Relaxed crystal structures

NaPd3Ge2 (Imma), relaxed in r2SCAN:
{"group": "Imma", "cell": {"a": 7.293, "b": 10.034, "c": 5.788}, "sites": [["Na", "4e", 0, 0.25, 0.7125], ["Pd", "4c", 0.25, 0.25, 0.25], ["Pd", "8f", 0.2991, 0, 0], ["Ge", "8h", 0, 0.0789, 0.1856]]}

NaPd3Si2 (Imma), relaxed in r2SCAN:
{"group": "Imma", "cell": {"a": 7.06, "b": 9.836, "c": 5.679}, "sites": [["Na", "4e", 0, 0.25, 0.7167], ["Pd", "4c", 0.25, 0.25, 0.25], ["Pd", "8f", 0.2992, 0, 0], ["Si", "8h", 0, 0.0757, 0.1822]]}

NaLa2S3 (P-3m1), relaxed in r2SCAN:
{"group": "P-3m1", "cell": {"a": 4.173, "c": 10.133}, "sites": [["Na", "1b", 0, 0, 0.5], ["La", "2d", "1/3", "2/3", 0.1723], ["S", "1a", 0, 0, 0], ["S", "2d", "2/3", "1/3", 0.3285]]}

LiLa2S3 (P-3m1), relaxed in r2SCAN:
{"group": "P-3m1", "cell": {"a": 4.133, "c": 9.714}, "sites": [["Li", "1b", 0, 0, 0.5], ["La", "2d", "1/3", "2/3", 0.1811], ["S", "1a", 0, 0, 0], ["S", "2d", "2/3", "1/3", 0.346]]}

NaY2S3 (P-3m1), relaxed in r2SCAN:
{"group": "P-3m1", "cell": {"a": 3.933, "c": 9.868}, "sites": [["Na", "1b", 0, 0, 0.5], ["Y", "2d", "1/3", "2/3", 0.1652], ["S", "1a", 0, 0, 0], ["S", "2d", "2/3", "1/3", 0.318]]}

NaY2S3 (P-3m1), relaxed in PBEsol:
{"group": "P-3m1", "cell": {"a": 3.886, "c": 9.809}, "sites": [["Na", "1b", 0, 0, 0.5], ["Y", "2d", "1/3", "2/3", 0.1637], ["S", "1a", 0, 0, 0], ["S", "2d", "2/3", "1/3", 0.3171]]}

NaTi2O3 (P-3m1), relaxed in r2SCAN:
{"group": "P-3m1", "cell": {"a": 3.054, "c": 7.701}, "sites": [["Na", "1b", 0, 0, 0.5], ["Ti", "2d", "1/3", "2/3", 0.1504], ["O", "1a", 0, 0, 0], ["O", "2d", "2/3", "1/3", 0.2946]]}

NaY2Se3 (P63/mmc), relaxed in r2SCAN:
{"group": "P6_3/mmc", "cell": {"a": 4.08, "c": 20.991}, "sites": [["Na", "2b", 0, 0, 0.25], ["Y", "4f", "1/3", "2/3", 0.081], ["Se", "2a", 0, 0, 0], ["Se", "4f", "2/3", "1/3", 0.1574]]}

NaLu2Se3 (P63/mmc), relaxed in r2SCAN:
{"group": "P6_3/mmc", "cell": {"a": 3.993, "c": 20.703}, "sites": [["Na", "2b", 0, 0, 0.25], ["Lu", "4f", "1/3", "2/3", 0.0796], ["Se", "2a", 0, 0, 0], ["Se", "4f", "2/3", "1/3", 0.155]]}

NaTh2S3 (P-3m1), relaxed in r2SCAN:
{"group": "P-3m1", "cell": {"a": 4.042, "c": 10.1}, "sites": [["Na", "1b", 0, 0, 0.5], ["Th", "2d", "1/3", "2/3", 0.1582], ["S", "1a", 0, 0, 0], ["S", "2d", "2/3", "1/3", 0.3248]]}

NaTh2S3 (P63/mmc), relaxed in r2SCAN:
{"group": "P6_3/mmc", "cell": {"a": 3.941, "c": 21.35}, "sites": [["Na", "2a", 0, 0, 0], ["Th", "4f", "2/3", "1/3", 0.1634], ["S", "2b", 0, 0, 0.25], ["S", "4f", "1/3", "2/3", 0.0833]]}

NaZr2S3 (P-3m1), relaxed in r2SCAN:
{"group": "P-3m1", "cell": {"a": 3.746, "c": 9.521}, "sites": [["Na", "1b", 0, 0, 0.5], ["Zr", "2d", "1/3", "2/3", 0.143], ["S", "1a", 0, 0, 0], ["S", "2d", "2/3", "1/3", 0.3057]]}

NaY2S3 (Immm), relaxed in r2SCAN:
{"group": "Immm", "cell": {"a": 3.915, "b": 5.541, "c": 11.925}, "sites": [["Na", "2a", 0, 0, 0], ["Y", "4i", 0, 0, 0.3378], ["S", "2d", 0.5, 0, 0.5], ["S", "4j", 0.5, 0, 0.1727]]}

NaY2S3 (C2/m), relaxed in r2SCAN:
{"group": "C2/m", "cell": {"a": 6.809, "b": 11.78, "c": 6.851, "beta": 109.28}, "sites": [["Na", "4g", 0, 0.1659, 0], ["Y", "2b", 0, 0.5, 0], ["Y", "2c", 0, 0, 0.5], ["Y", "4h", 0, 0.3305, 0.5], ["S", "4i", 0.2586, 0, 0.2579], ["S", "8j", 0.249, 0.336, 0.2543]]}

NaTh2S3 (C2/m), relaxed in r2SCAN:
{"group": "C2/m", "cell": {"a": 6.885, "b": 11.98, "c": 7.141, "beta": 108.97}, "sites": [["Na", "4g", 0, 0.1657, 0], ["Th", "2b", 0, 0.5, 0], ["Th", "2c", 0, 0, 0.5], ["Th", "4h", 0, 0.3265, 0.5], ["S", "4i", 0.25, 0, 0.2508], ["S", "8j", 0.2481, 0.3326, 0.2394]]}

NaTh2S3 (P-3m1), relaxed in r2SCAN:
{"group": "P-3m1", "cell": {"a": 4.02, "c": 20.367}, "sites": [["Th", "1a", 0, 0, 0], ["S", "2d", "1/3", "2/3", 0.0819], ["Na", "2d", "2/3", "1/3", 0.1686], ["S", "2c", 0, 0, 0.2549], ["Th", "2d", "1/3", "2/3", 0.3377], ["S", "2d", "2/3", "1/3", 0.4184], ["Th", "1b", 0, 0, 0.5]]}

NaTh2S3 (R-3m), relaxed in r2SCAN:
{"group": "R-3m", "cell": {"a": 3.961, "c": 31.798}, "sites": [["Na", "3b", 0, 0, 0.5], ["Th", "6c", 0, 0, 0.2771], ["S", "3a", 0, 0, 0], ["S", "6c", 0, 0, 0.1107]]}
